Relaxed structures: amorphous SiO2/HfO2 with an oxide layer of 75% Ba and 25% Pr

Each slab has the added oxide between SiO2 below and HfO2 above. Learned potentials melted, quenched and relaxed it. DFT then relaxed only its middle, for up to 12 steps.

A slab (Ba6Hf24O105Pr2Si24), relaxed in r2SCAN:
161
Lattice="10.5 0 0 0 10.5 0 0 0 30" pbc="T T F"
O 2.996 5.014 5.194
O 5.246 6.572 5.535
O 5.366 3.873 5.595
Si 4.455 5.193 5.897
O 7.318 8.254 6.129
O 0.257 4.085 6.158
O 7.016 1.911 6.334
Si 1.819 4.564 6.261
O 10.146 8.079 6.483
Si 5.887 7.631 6.62
O 3.101 0.407 6.715
O 2.465 3.141 6.783
Si 5.922 2.995 6.855
O 1.563 6.036 6.925
O 4.772 8.794 6.872
Si 8.675 8.676 6.967
O 8.685 10.321 7.016
O 2.119 8.527 7.301
Si 8.118 1.306 7.368
Si 0.922 7.451 7.364
Si 3.418 9.474 7.448
Si 3.167 1.871 7.463
O 9.255 2.443 7.479
O 4.739 2.2 7.611
Si 10.026 3.853 7.612
O 4.248 5.209 7.555
O 6.521 4.073 7.946
O 9.201 5.213 8.012
O 6.17 6.789 7.993
O 8.483 7.932 8.393
Si 5.619 5.339 8.465
O 7.323 1.287 8.782
O 0.644 3.569 8.766
O 2.486 1.594 8.918
Si 9.276 6.598 8.911
O 0.328 7.123 8.857
O 3.622 9.763 9.051
Si 1.614 2.765 9.778
O 5.493 5.297 10.035
Si 7.077 0.623 10.252
O 5.431 0.534 10.43
O 2.461 4.005 10.503
O 8.95 6.258 10.452
Si 4.014 10.261 10.524
O 7.747 9.752 10.663
O 2.675 6.673 10.834
Ba 6.395 7.494 10.947
O 0.949 1.977 11.012
O 7.432 1.893 11.174
O 4.156 8.832 11.29
O 3.117 0.716 11.454
Si 2.209 5.287 11.519
O 9.085 3.831 11.638
O 1.453 8.888 11.583
Si 2.747 8.05 11.747
Ba 4.901 3.112 11.784
Si 9.447 5.373 11.79
O 0.594 5.456 11.927
Si 1.877 1.439 12.293
Si 8.144 2.708 12.376
Ba 9.671 8.912 12.5
O 3.367 5.142 12.712
O 8.451 6.117 12.844
O 0.879 0.537 13.206
O 9.049 1.664 13.195
O 2.582 2.537 13.187
O 6.958 3.307 13.229
O 3.204 7.613 13.261
O 5.735 6.494 13.408
Si 4.079 6.305 13.729
Si 10.175 1.05 14.244
Si 7.358 6.451 14.159
O 7.925 7.896 14.582
O 9.48 10.199 14.753
O 3.696 6.031 15.235
O 0.312 7.155 15.24
O 0.124 2.174 15.256
O 7.317 5.365 15.278
Ba 7.114 2.022 15.573
O 4.597 1.478 15.724
Pr 2.427 2.546 15.779
Hf 2.246 7.701 16.031
O 3.78 8.972 15.995
Hf 9.561 8.482 16.134
Ba 9.651 4.925 16.531
O 0.927 9.198 16.615
Hf 4.385 0.05 17.02
O 6.504 10.222 17.056
O 2.43 0.77 17.236
Ba 5.585 6.179 17.256
O 1.449 3.783 17.374
O 7.07 3.496 17.482
O 9.143 10.067 17.603
O 2.545 6.943 17.694
O 9.027 7.403 17.698
Si 7.633 10.21 18.203
Hf 0.926 10.389 18.336
O 4.845 1.257 18.747
O 4.922 4.39 18.881
O 4.754 8.204 18.878
O 0.062 1.619 18.972
O 9.748 4.649 18.95
O 7.614 1.097 19.054
Hf 6.22 2.814 19.08
O 0.577 8.515 19.146
Hf 0.989 3.624 19.276
O 7.441 9.049 19.344
O 2.445 10.226 19.706
Hf 9.295 8.061 19.817
Pr 2.577 7.654 19.894
O 2.084 5.264 19.952
O 2.608 2.717 20.164
O 7.498 6.607 20.15
Hf 3.756 1.033 20.445
Hf 9.113 1.474 20.432
O 7.676 3.197 20.419
Hf 5.908 8.114 20.379
Hf 3.807 4.484 20.504
Hf 8.659 4.982 20.539
O 9.665 10.034 20.745
O 4.737 6.427 20.946
O 10.051 6.526 20.938
O 4.997 2.804 20.986
O 10.211 3.102 21.016
O 5.053 9.919 21.003
O 3.609 1.214 22.608
O 8.86 1.214 22.597
O 3.61 4.693 22.607
O 8.861 4.691 22.599
O 3.623 8.203 22.603
O 8.874 8.203 22.594
O 0.89 1.205 22.804
O 6.138 1.204 22.803
O 0.891 4.698 22.804
O 6.139 4.698 22.803
O 0.901 8.201 22.794
O 6.149 8.202 22.791
Hf 5.022 2.952 23.094
Hf 10.274 2.95 23.087
Hf 10.287 6.449 23.081
Hf 5.034 6.451 23.085
Hf 5.034 9.952 23.087
Hf 10.286 9.951 23.079
Hf 2.364 1.202 24.195
Hf 7.617 1.203 24.186
Hf 2.366 4.697 24.194
Hf 7.617 4.698 24.187
Hf 2.372 8.2 24.188
Hf 7.624 8.201 24.179
O 8.918 6.45 24.549
O 8.919 9.954 24.548
O 1.216 2.95 24.617
O 3.66 2.953 24.576
O 6.469 2.952 24.616
O 8.911 2.952 24.567
O 1.227 6.454 24.611
O 3.668 6.45 24.558
O 6.479 6.455 24.607
O 1.226 9.948 24.61
O 6.48 9.949 24.609
O 3.668 9.953 24.559

A slab (Ba6Hf24O105Pr2Si24), relaxed in r2SCAN:
161
Lattice="10.5 0 0 0 10.5 0 0 0 30" pbc="T T F"
O 10.183 8.895 5.319
O 0.717 1.18 5.542
O 9.416 6.224 5.59
O 10.373 3.712 5.668
O 7.665 4.291 5.94
O 4.187 0.811 6.037
Si 0.645 10.102 6.014
O 5.076 3.48 6.082
Si 9.2 7.764 6.085
O 7.568 8.087 6.139
O 2.51 2.918 6.219
Si 9.216 4.729 6.244
O 2.205 9.547 6.17
Si 0.905 2.618 6.345
O 4.89 8.663 6.492
Si 3.995 2.358 6.611
O 5.842 6.102 6.649
Si 6.223 4.49 6.688
Si 3.746 9.859 6.71
Si 6.169 7.696 6.948
O 10.27 10.38 7.347
O 9.73 7.758 7.62
O 9.373 4.705 7.874
O 0.59 2.769 7.965
O 4.166 2.169 8.231
O 6.368 3.982 8.215
O 3.679 10.112 8.331
Si 9.988 9.17 8.361
O 6.127 0.39 8.512
O 6.428 7.874 8.571
Si 10.389 3.931 8.887
Si 4.596 0.791 8.993
O 3.813 4.893 9.036
O 0.977 9.071 8.981
O 8.571 9.499 9.038
O 8.274 1.58 9.204
O 1.151 4.869 9.271
Si 7.492 0.155 9.376
Si 5.355 4.524 9.442
O 2.56 7.075 9.851
Si 2.533 5.431 9.955
Si 6.831 7.201 9.993
O 8.38 6.767 10.133
O 5.945 5.842 10.165
O 9.694 3.472 10.259
Si 1.449 8.177 10.294
O 4.688 1.046 10.581
Si 8.768 2.181 10.613
O 5.279 3.422 10.615
O 7.148 0.072 10.967
O 0.247 7.364 10.975
O 6.433 8.207 11.162
O 9.828 1.172 11.313
Ba 2.03 2.328 11.288
Si 5.798 2.087 11.376
O 2.583 4.88 11.445
O 2.095 9.194 11.388
O 7.435 2.567 11.507
Si 9.233 7.035 11.522
O 8.716 8.439 12.158
Si 7.394 9.431 12.266
O 9.207 5.778 12.493
Ba 4.593 7.426 12.843
O 5.3 1.997 12.888
O 3.23 0.257 13.021
Si 9.768 0.902 12.974
Si 2.016 9.65 12.975
O 8.382 0.131 13.227
O 0.63 10.484 13.236
O 6.22 9.377 13.339
O 10.011 2.347 13.622
O 2.808 2.69 13.65
Pr 7.698 4.253 13.747
Si 3.951 1.555 13.793
Ba 1.008 4.818 13.904
O 2.281 8.434 13.961
O 5.878 5.474 14.597
O 4.415 1.278 15.27
O 9.26 4.936 15.269
O 7.512 2.715 15.415
O 4.531 7.622 15.383
O 7.33 7.417 15.548
Ba 6.872 0.02 15.572
Si 5.856 6.717 15.721
Ba 1.437 1.222 15.84
O 2.375 5.642 15.856
O 0.319 7.678 15.853
Hf 2.421 7.717 16.056
Hf 9.148 6.654 16.375
Ba 5.029 3.587 16.575
Hf 9 3.215 16.705
O 0.559 3.564 16.662
O 9.48 1.117 16.773
O 2.953 9.545 16.836
O 5.573 6.168 17.238
O 7.809 4.712 17.363
Hf 1.587 5.031 17.657
O 10.309 6.077 17.993
O 2.368 7.008 18.032
O 8.109 7.26 18.014
O 5.346 1.367 18.086
O 2.147 1.255 18.395
O 3.072 3.84 18.357
Hf 3.752 10.428 18.408
O 8.956 2.702 18.806
Hf 6.813 5.722 18.77
Pr 9.865 0.537 18.945
O 5.505 9.414 19.178
O 5.992 3.965 19.301
Hf 9.344 7.142 19.627
O 8.767 9.158 19.642
O 1 4.25 19.695
O 2.721 9.445 19.724
Hf 5.926 2.116 19.804
Hf 2.356 2.651 19.816
O 8.607 5.215 19.895
Hf 2.561 7.549 19.988
Hf 9.739 3.681 20.281
O 4.08 1.607 20.449
O 7.36 7.154 20.448
Hf 6.856 9.184 20.448
O 7.461 0.915 20.468
O 0.551 1.798 20.518
O 0.679 6.927 20.503
O 4.158 6.66 20.554
O 2.397 2.778 22.146
O 5.896 2.776 22.146
O 9.402 2.78 22.148
O 2.395 8.028 22.144
O 5.9 8.025 22.142
O 9.407 8.03 22.145
O 5.897 0.248 22.34
O 2.398 0.251 22.345
O 9.399 0.251 22.344
O 2.393 5.5 22.343
O 5.896 5.498 22.339
O 9.397 5.501 22.339
Hf 0.648 1.366 22.632
Hf 4.146 1.364 22.631
Hf 7.646 1.363 22.631
Hf 0.646 6.618 22.628
Hf 4.144 6.613 22.624
Hf 7.645 6.613 22.627
Hf 2.393 4.028 23.731
Hf 5.893 4.027 23.731
Hf 9.396 4.03 23.731
Hf 2.397 9.277 23.731
Hf 5.897 9.274 23.729
Hf 9.4 9.279 23.733
O 0.646 2.736 24.104
O 4.145 2.731 24.104
O 7.642 2.731 24.102
O 0.647 7.984 24.105
O 4.148 7.979 24.098
O 7.647 7.981 24.098
O 0.642 5.178 24.158
O 4.145 5.173 24.152
O 7.645 5.174 24.154
O 0.649 10.427 24.161
O 4.149 10.421 24.156
O 7.645 10.423 24.157

A slab (Ba6Hf24O105Pr2Si24), relaxed in r2SCAN:
161
Lattice="10.5 0 0 0 10.5 0 0 0 30" pbc="T T F"
O 1.71 0.561 5.467
O 2.025 3.406 5.594
O 9.518 6.581 5.847
O 8.828 3.955 5.905
O 2.77 6.049 5.857
O 10.242 9.147 5.941
O 4.935 7.755 5.97
O 2.35 8.626 5.975
Si 1.447 2 6.188
O 10.325 1.927 6.31
Si 1.227 9.735 6.31
O 7.623 1.511 6.415
Si 3.375 7.465 6.425
O 7.717 8.217 6.521
Si 2.111 4.739 6.57
Si 9.323 7.994 6.629
Si 8.882 2.516 6.682
Si 9.522 5.212 6.689
Si 6.15 8.318 6.941
O 5.924 9.937 7.034
O 0.576 4.932 7.069
Si 6.875 0.625 7.581
O 2.175 1.933 7.645
O 3.033 4.495 7.866
O 1.116 10.161 7.9
O 8.635 5.38 8.057
O 3.365 7.484 8.05
O 9.944 7.774 8.135
O 8.842 2.826 8.28
O 5.944 7.46 8.321
O 8.086 10.448 8.427
O 5.98 1.523 8.574
Si 1.67 0.915 8.797
Si 8.258 4.146 9.032
Si 4.543 7.228 9.14
O 6.67 3.954 9.255
O 0.165 1.149 9.515
Si 3.207 4.558 9.459
Si 9.224 0.27 9.644
Si 0.073 8.054 9.61
Si 5.681 2.702 9.667
O 2.806 0.289 9.766
O 4.136 3.24 9.806
O 4.225 5.805 9.828
O 1.63 8.401 9.849
O 1.697 4.684 10.072
O 4.267 8.468 10.179
O 9.663 9.283 10.152
O 9.319 4.346 10.288
O 10.331 6.673 10.419
Si 2.85 9.277 10.471
O 8.375 0.955 10.814
Si 0.23 5.114 10.776
O 6.052 2.159 11.132
Ba 7.709 7.344 11.835
Si 7.314 1.466 11.96
O 2.659 9.495 12.025
O 0.4 5.009 12.346
O 6.596 0.197 12.679
O 1.667 2.722 12.741
O 8.063 2.456 12.916
O 6.53 5.645 12.983
O 9.166 9.172 13.079
Ba 10.328 0.982 13.318
Ba 4.205 2.739 13.358
Si 1.227 4.066 13.514
Si 3.016 9.26 13.625
O 4.652 9.35 13.699
O 2.546 4.783 14.12
Si 6.101 9.978 14.082
O 2.555 7.889 14.213
O 2.345 0.095 14.263
Pr 8.023 4.493 14.325
O 8.885 6.841 14.258
Si 8.716 8.44 14.44
O 7.014 8.682 14.427
O 0.001 3.886 14.592
Ba 4.761 6.44 14.727
O 6.044 3.455 15.129
O 6.001 0.518 15.274
Si 2.137 0.852 15.734
O 0.682 1.539 15.67
O 3.308 1.992 15.696
Ba 0.797 6.801 15.806
O 9.4 9.021 15.768
O 8.485 2.147 16.204
Hf 6.499 2.061 16.482
O 8.954 4.842 16.565
Hf 10.229 3.195 16.698
O 4.544 5.221 16.857
O 2.175 10.228 16.879
Hf 3.474 3.55 17.046
O 1.5 4.243 17.005
Pr 9.049 0.021 17.533
O 5.326 2.964 17.865
O 6.786 6.553 18.149
O 6.986 0.961 18.232
O 0.093 1.541 18.224
O 2.49 6.814 18.202
O 2.972 1.967 18.404
O 10.306 6.637 18.358
Hf 8.48 5.566 18.471
O 10.007 3.998 18.761
Hf 5.386 5.186 18.794
Hf 2.316 0.079 18.86
O 3.315 4.492 18.911
Hf 1.347 5.205 18.923
O 7.265 4.097 19.06
O 3.845 9.4 19.216
O 8.893 9.126 19.299
O 1.279 9.019 19.65
Ba 6.402 8.843 19.798
Hf 6.589 2.317 19.879
Hf 3.022 7.685 19.852
Hf 10.401 2.427 20.046
Hf 10.135 7.83 20.035
Hf 3.395 2.866 20.185
O 4.77 6.631 20.191
O 8.502 1.635 20.444
O 1.465 3.744 20.361
O 5.167 3.823 20.389
O 8.662 6.416 20.421
O 1.542 1.177 20.494
O 4.931 1.27 20.494
O 1.4 6.501 20.546
O 10.213 2.456 22.146
O 3.228 7.701 22.147
O 10.218 7.702 22.142
O 3.219 2.452 22.152
O 6.719 2.459 22.157
O 6.734 7.707 22.151
O 3.224 5.173 22.348
O 10.223 5.174 22.343
O 3.226 10.425 22.339
O 6.724 10.429 22.346
O 10.221 10.428 22.336
O 6.723 5.18 22.354
Hf 1.472 1.041 22.625
Hf 4.974 1.044 22.637
Hf 8.472 1.048 22.631
Hf 1.473 6.287 22.629
Hf 4.974 6.292 22.636
Hf 8.476 6.295 22.633
Hf 3.22 3.702 23.739
Hf 6.721 3.709 23.744
Hf 10.22 3.704 23.735
Hf 3.226 8.955 23.73
Hf 6.729 8.957 23.736
Hf 10.224 8.956 23.726
O 1.465 2.407 24.1
O 4.967 2.41 24.113
O 8.472 2.414 24.109
O 1.474 7.659 24.095
O 4.979 7.66 24.106
O 8.484 7.663 24.108
O 1.471 4.85 24.163
O 4.968 4.853 24.168
O 8.473 4.858 24.164
O 1.475 10.101 24.15
O 4.974 10.101 24.16
O 8.477 10.107 24.157

A slab (Ba6Hf24O105Pr2Si24), relaxed in r2SCAN:
161
Lattice="10.5 0 0 0 10.5 0 0 0 30" pbc="T T F"
O 8.546 9.016 5.274
O 9.991 1.163 5.471
O 8.214 6.169 5.503
O 1.482 3.083 5.899
O 9.409 3.753 5.916
Si 7.879 7.685 6.037
Si 9.007 10.452 6.025
O 6.736 4.058 6.099
O 7.59 0.715 6.242
O 2.165 5.665 6.183
O 6.249 7.796 6.192
Si 10.462 2.546 6.26
Si 8.198 4.75 6.346
O 4.088 3.887 6.52
O 3.49 7.952 6.486
Si 2.477 4.132 6.667
O 5.176 10.099 6.708
Si 4.969 8.501 6.93
Si 5.566 3.624 7.148
Si 2.273 7.023 7.081
O 0.841 7.789 7.13
Si 6.334 0.602 7.26
O 9.816 9.944 7.35
O 5.664 2.043 7.46
O 8.616 7.689 7.475
O 10.492 2.224 7.842
Si 10.016 8.405 7.851
O 8.33 4.993 7.963
O 2.137 4.033 8.252
O 5.89 4.426 8.547
O 4.992 8.235 8.519
O 6.987 0.029 8.625
O 2.608 6.528 8.606
Si 7.31 4.896 9.227
Si 10.085 1.715 9.332
Si 2.04 5.218 9.341
O 8.474 2.163 9.395
O 10.336 8.18 9.392
O 7.171 6.434 9.729
O 9.595 0.174 9.761
Si 7.999 0.627 9.761
O 0.631 5.688 10.042
Si 4.643 8.483 10.083
O 4.461 10.105 10.254
O 0.743 2.095 10.422
O 3.043 4.652 10.46
O 7.647 4.105 10.588
Si 10.43 7.091 10.56
O 3.332 7.79 10.819
O 5.827 7.931 11.01
O 7.364 0.354 11.205
O 9.013 6.971 11.249
Si 7.34 7.175 11.225
O 4.983 2.012 11.543
Si 4.337 0.51 11.595
O 0.852 7.797 11.72
O 2.747 0.78 11.812
Si 1.414 1.741 11.908
Si 2.878 4.521 12.032
Si 7.743 4.498 12.158
Si 2.401 7.578 12.153
O 6.97 5.944 12.307
O 7.558 8.504 12.445
O 1.965 3.246 12.484
O 2.429 5.958 12.623
Si 6.973 10.03 12.561
O 4.349 4.343 12.707
O 5.303 10.197 12.701
O 9.15 4.388 12.834
Si 5.206 2.936 12.872
O 0.415 1.111 12.96
O 6.756 3.411 12.974
O 2.851 8.37 13.434
Ba 5.069 6.971 13.63
O 7.641 0.152 13.882
Ba 10.119 9.046 13.918
O 4.638 2.262 14.194
Ba 9.1 2.401 14.194
Ba 2.689 3.416 15.446
Ba 5.815 0.657 15.746
O 8.807 7.454 15.69
O 5.406 8.354 15.812
O 3.763 5.917 16.075
O 1.626 8.048 16.239
O 10.412 0.049 16.282
O 0.292 3.098 16.457
Hf 3.586 7.894 16.645
Hf 7.272 7.862 16.717
O 8.022 2.137 16.825
Ba 0.009 5.977 17.238
Hf 9.885 1.621 17.347
O 4.96 3.22 17.341
O 6.36 6.205 17.445
O 7.177 9.721 17.38
Hf 1.135 9.528 17.553
O 3.14 9.802 17.6
Hf 4.486 5.072 17.839
O 2.612 4.477 18.424
O 3.782 7.157 18.476
O 0.868 0.807 18.724
O 8.285 7.752 18.698
O 0.409 8.14 18.715
Pr 6.843 2.717 18.753
O 8.327 4.633 18.86
O 8.694 0.797 19.045
Hf 7.129 9.755 19.34
O 5.738 0.667 19.402
Hf 7.045 6.226 19.411
O 5.543 4.931 19.59
Pr 3.419 0.812 19.739
O 5.971 8.035 19.939
O 0.364 5.673 20.128
O 0.359 2.966 20.221
Hf 2.034 4.379 20.279
Hf 4.051 7.685 20.445
Hf 9.86 8.031 20.442
Hf 10.034 0.98 20.526
Hf 9.388 4.338 20.548
O 3.179 9.365 20.83
O 0.341 9.685 20.828
O 8.367 2.576 20.945
O 2.942 2.699 20.906
O 8.343 9.429 20.922
O 3.006 6.056 20.964
O 8.354 6.185 20.988
O 4.346 0.819 22.601
O 9.598 0.821 22.61
O 4.345 4.323 22.603
O 9.595 4.324 22.61
O 4.347 7.822 22.602
O 9.598 7.82 22.609
O 1.818 0.826 22.801
O 7.07 0.828 22.801
O 1.817 4.326 22.798
O 7.07 4.327 22.801
O 1.819 7.825 22.8
O 7.071 7.827 22.803
Hf 2.933 2.577 23.086
Hf 8.185 2.577 23.093
Hf 2.934 6.076 23.086
Hf 8.185 6.077 23.095
Hf 2.935 9.576 23.087
Hf 8.186 9.577 23.094
Hf 0.35 0.826 24.193
Hf 5.597 0.825 24.186
Hf 0.35 4.325 24.192
Hf 5.598 4.326 24.187
Hf 0.35 7.825 24.192
Hf 5.598 7.826 24.188
O 1.496 2.577 24.614
O 4.303 2.574 24.557
O 6.744 2.576 24.614
O 9.554 2.577 24.566
O 1.498 6.075 24.613
O 4.305 6.077 24.558
O 6.745 6.076 24.615
O 9.555 6.077 24.568
O 1.497 9.577 24.613
O 4.304 9.574 24.559
O 6.744 9.578 24.614
O 9.556 9.573 24.567

A slab (Ba6Hf24O105Pr2Si24), relaxed in r2SCAN:
161
Lattice="10.5 0 0 0 10.5 0 0 0 30" pbc="T T F"
O 1.194 2.421 5.349
O 9.444 0.815 5.708
O 1.853 4.984 5.731
O 3.773 2.955 5.774
O 1.628 7.661 5.827
O 5.391 8.342 5.983
O 7.312 9.922 6.008
O 5.031 0.62 6.123
Si 2.246 3.444 6.067
O 3.962 6.274 6.053
O 1.341 10.381 6.128
Si 0.433 1.247 6.171
O 9.752 8.802 6.297
Si 2.404 6.354 6.422
O 6.418 5.698 6.554
Si 0.856 8.887 6.565
Si 5.823 9.786 6.596
Si 8.786 10.09 6.56
Si 4.861 2.137 6.681
O 6.269 3.005 6.693
Si 5.295 6.881 6.696
Si 6.443 4.4 7.546
O 0.125 1.775 7.674
O 2.088 3.343 7.665
O 2.34 6.485 8.051
O 4.353 1.982 8.232
O 1.108 8.76 8.163
O 5.719 9.681 8.225
O 8.699 10.322 8.176
O 5.27 7.155 8.298
O 5.158 4.375 8.541
O 7.704 4.504 8.577
Si 0.986 2.712 8.654
Si 1.553 7.498 9.064
Si 5.941 8.342 9.154
O 0.121 3.906 9.301
Si 4.757 3.005 9.396
O 7.505 8.47 9.613
Si 8.591 9.736 9.668
O 1.276 1.926 10.039
O 0.719 6.5 9.999
O 2.563 8.199 10.111
O 5.964 2.371 10.23
Si 7.748 4.678 10.244
Si 0.134 5.062 10.368
O 9.96 9.272 10.411
O 3.578 2.942 10.511
O 5.074 8.631 10.505
O 8.113 0.496 10.591
O 9.115 5.459 10.65
O 6.571 5.633 10.864
O 3.355 0.136 10.954
Si 3.556 9.032 11.03
O 7.798 3.396 11.211
Si 0.963 2.569 11.525
Si 3.565 1.643 11.575
O 0.866 4.246 11.61
Si 6.346 2.576 11.862
Si 8.711 1.103 12.003
O 10.015 2.069 12.005
Si 9.949 8.985 12.072
O 8.844 7.865 12.285
O 4.95 1.599 12.39
O 2.197 2.016 12.43
Si 6.111 5.45 12.456
O 4.72 6.29 12.497
O 3.559 8.568 12.601
O 5.779 3.884 12.688
O 0.861 8.776 12.748
O 7.386 1.623 12.774
Ba 6.608 8.863 12.81
O 9.213 10.296 12.81
Ba 9.803 5.972 13.424
Si 3.785 7.163 13.487
O 7.101 6.014 13.58
O 2.417 6.345 13.837
O 4.481 7.652 14.841
Pr 1.584 9.224 14.958
O 7.114 9.874 14.971
O 10.014 7.994 15.298
O 0.032 0.241 15.516
O 0.197 5.317 15.721
Hf 2.158 5.532 15.684
Hf 8.85 9.659 15.789
Ba 5.683 1.151 16.085
O 2.19 3.52 16.16
Ba 6.596 6.402 16.194
O 1.667 7.306 16.551
O 3.34 10.383 16.622
Ba 10.299 2.651 16.699
O 3.924 5.308 16.809
Hf 10.122 6.92 17.138
O 8.408 8.138 17.12
O 8.412 0.244 17.438
O 8.909 5.352 17.541
Ba 3.881 7.907 17.613
Hf 3.133 3.794 17.897
O 6.993 2.754 18.016
O 4.229 2.129 18.138
Hf 2.849 0.489 18.456
O 1.659 5.224 18.456
O 1.556 2.071 18.584
O 6.416 5.574 18.583
O 6.338 8.884 18.584
O 1.868 9.26 18.642
Hf 7.941 4.178 18.878
Hf 8.289 9.443 18.887
O 9.905 8.041 19.039
O 9.52 3.043 19.408
O 4.3 10.439 19.738
O 3.957 4.521 19.813
O 9.783 0.086 19.943
Pr 5.751 1.914 19.962
O 4.264 7.249 20.122
Hf 0.719 9.072 20.231
Hf 0.377 1.944 20.312
Hf 2.199 5.466 20.3
Hf 5.613 5.737 20.334
Hf 5.501 8.931 20.382
O 6.973 10.487 20.625
O 6.887 3.959 20.698
O 1.716 0.357 20.789
O 1.605 7.303 20.835
O 1.54 3.678 20.859
O 6.834 7.319 20.853
O 0.414 2.022 22.455
O 5.664 2.021 22.456
O 0.412 5.524 22.454
O 5.662 5.524 22.455
O 0.413 9.025 22.453
O 5.662 9.022 22.454
O 2.942 2.015 22.651
O 8.191 2.017 22.652
O 2.941 5.514 22.651
O 8.192 5.515 22.653
O 2.941 9.015 22.651
O 8.191 9.015 22.65
Hf 1.828 0.266 22.94
Hf 7.078 0.265 22.939
Hf 1.829 3.765 22.939
Hf 7.079 3.767 22.94
Hf 1.829 7.266 22.937
Hf 7.079 7.266 22.939
Hf 4.414 2.014 24.041
Hf 9.665 2.016 24.041
Hf 4.413 5.515 24.04
Hf 9.665 5.515 24.039
Hf 4.414 9.014 24.039
Hf 9.664 9.015 24.04
O 0.46 0.27 24.413
O 5.71 0.267 24.411
O 0.46 3.771 24.409
O 5.709 3.769 24.412
O 0.46 7.27 24.41
O 5.709 7.27 24.412
O 3.269 0.264 24.465
O 8.519 0.265 24.463
O 3.268 3.764 24.465
O 8.519 3.765 24.468
O 3.269 7.264 24.463
O 8.52 7.265 24.465

A slab (Ba6Hf24O105Pr2Si24), relaxed in r2SCAN:
161
Lattice="10.5 0 0 0 10.5 0 0 0 30" pbc="T T F"
O 4.05 3.231 5.472
O 6.595 4.036 5.545
O 1.349 4.02 5.725
O 7.47 6.649 5.736
O 6.12 1.372 5.882
O 5.039 7.69 5.891
O 3.249 5.728 5.955
Si 5.555 2.891 6.057
O 9.084 4.483 6.144
O 6.96 9.418 6.092
Si 2.902 4.169 6.205
Si 7.578 5.099 6.309
Si 6.583 7.89 6.372
O 8.576 0.774 6.564
Si 0.034 3.964 6.709
Si 3.808 7.034 6.719
Si 7.029 0.372 6.818
O 2.605 8.134 6.829
O 0.008 2.388 7.097
O 0.534 10.145 7.061
Si 9.966 0.881 7.374
O 5.448 2.96 7.663
Si 1.488 8.949 7.715
O 2.979 3.756 7.796
O 6.995 5.216 7.845
O 0.316 5.029 7.901
O 6.71 7.757 7.996
O 4.504 6.445 8.093
O 0.514 7.755 8.271
O 6.599 0.377 8.443
Si 4.164 3.02 8.62
Si 6.077 6.374 8.563
O 2.411 9.719 8.8
O 9.461 0.794 8.903
Si 0.559 6.25 8.912
O 3.743 1.508 9.029
Si 7.85 0.393 9.594
O 4.837 9.487 9.634
Si 3.628 10.468 9.604
O 4.446 3.993 9.855
O 1.838 6.065 9.896
O 9.782 6.416 9.946
O 6.236 6.252 10.18
O 8.125 9.444 10.209
O 7.561 1.523 10.67
O 3.046 0.098 11.13
Ba 0.223 9.63 11.083
Si 4.285 3.94 11.444
Pr 6.002 8.649 11.426
Si 1.916 5.963 11.539
Si 9.532 6.2 11.537
O 8.274 5.152 11.619
Ba 9.473 2.744 11.65
Si 6.674 5.605 11.674
O 1.239 1.715 11.858
O 3.933 2.464 11.911
O 3.101 4.944 11.925
O 5.761 4.305 12.017
O 0.412 5.426 12.016
Si 2.752 1.348 12.135
O 2.142 7.411 12.205
O 9.269 7.559 12.351
O 6.529 6.757 12.698
O 7.397 9.497 12.988
O 4.369 8.623 13.081
Si 8.571 8.577 13.545
O 3.211 0.919 13.637
Si 3.034 7.919 13.582
O 9.835 9.641 13.693
O 8.972 1.671 13.822
Ba 6.24 1.172 13.886
O 2.086 9.11 14.243
Si 9.826 0.558 14.58
O 0.902 0.931 14.699
O 3.157 6.743 14.661
Si 2.301 0.137 14.751
O 8.224 7.843 14.909
O 6.371 2.528 15.915
O 3.111 0.218 16.134
O 9.294 0.258 16.085
O 10.419 5.585 16.14
O 6.475 10.153 16.086
Ba 2.362 4.887 16.288
Ba 7.784 4.783 16.51
Ba 4.505 8.342 16.549
Hf 7.983 8.81 16.703
O 9.867 8.12 17.158
Hf 6.334 1.281 17.438
O 1.106 1.553 17.402
Si 10.409 6.618 17.379
O 6.866 7.434 17.526
Hf 9.782 1.138 17.926
O 4.564 2.434 17.921
O 8.121 2.447 17.918
Hf 2.955 1.123 18.009
O 1.411 6.526 18.094
O 7.907 10.327 18.24
O 4.811 10.417 18.264
O 9.347 5.97 18.489
O 4.109 6.505 18.512
O 2.608 2.832 19.306
O 2.571 10.065 19.287
O 10.127 10.201 19.322
O 10.057 2.708 19.352
O 6.394 4.26 19.577
O 6.349 1.701 19.716
Hf 4.683 3.016 19.937
Hf 7.992 2.975 19.926
Hf 2.641 6.458 19.872
Pr 5.931 6.551 19.933
O 6.347 8.964 20.16
Hf 4.582 9.928 20.187
Hf 8.104 9.876 20.168
Hf 10.046 6.349 20.322
O 1.16 5.087 20.442
O 1.119 7.765 20.463
Hf 1.059 3.003 20.552
Hf 1.062 9.832 20.577
O 3.865 4.862 20.718
O 4.035 1.244 20.837
O 8.847 4.73 20.838
O 3.792 8.076 20.75
O 8.905 8.099 20.769
O 8.569 1.197 20.878
O 1.314 1.173 21.173
O 5.052 2.945 22.44
O 10.301 2.947 22.435
O 5.049 6.443 22.434
O 10.299 6.445 22.428
O 5.054 9.949 22.44
O 10.303 9.95 22.433
O 2.521 2.946 22.634
O 7.771 2.944 22.633
O 2.518 6.446 22.623
O 7.769 6.445 22.623
O 2.524 9.948 22.634
O 7.771 9.944 22.63
Hf 3.638 1.198 22.924
Hf 8.887 1.195 22.917
Hf 3.635 4.698 22.918
Hf 8.885 4.696 22.912
Hf 3.635 8.195 22.916
Hf 8.885 8.195 22.91
Hf 1.046 2.946 24.023
Hf 6.299 2.944 24.026
Hf 1.046 6.445 24.015
Hf 6.298 6.443 24.018
Hf 1.049 9.945 24.021
Hf 6.3 9.943 24.025
O 2.192 1.196 24.448
O 5.001 1.198 24.404
O 7.444 1.192 24.444
O 10.25 1.198 24.395
O 2.191 4.699 24.442
O 5 4.699 24.395
O 7.443 4.696 24.44
O 10.248 4.701 24.391
O 2.193 8.193 24.44
O 5.001 8.194 24.39
O 7.445 8.191 24.44
O 10.25 8.197 24.385
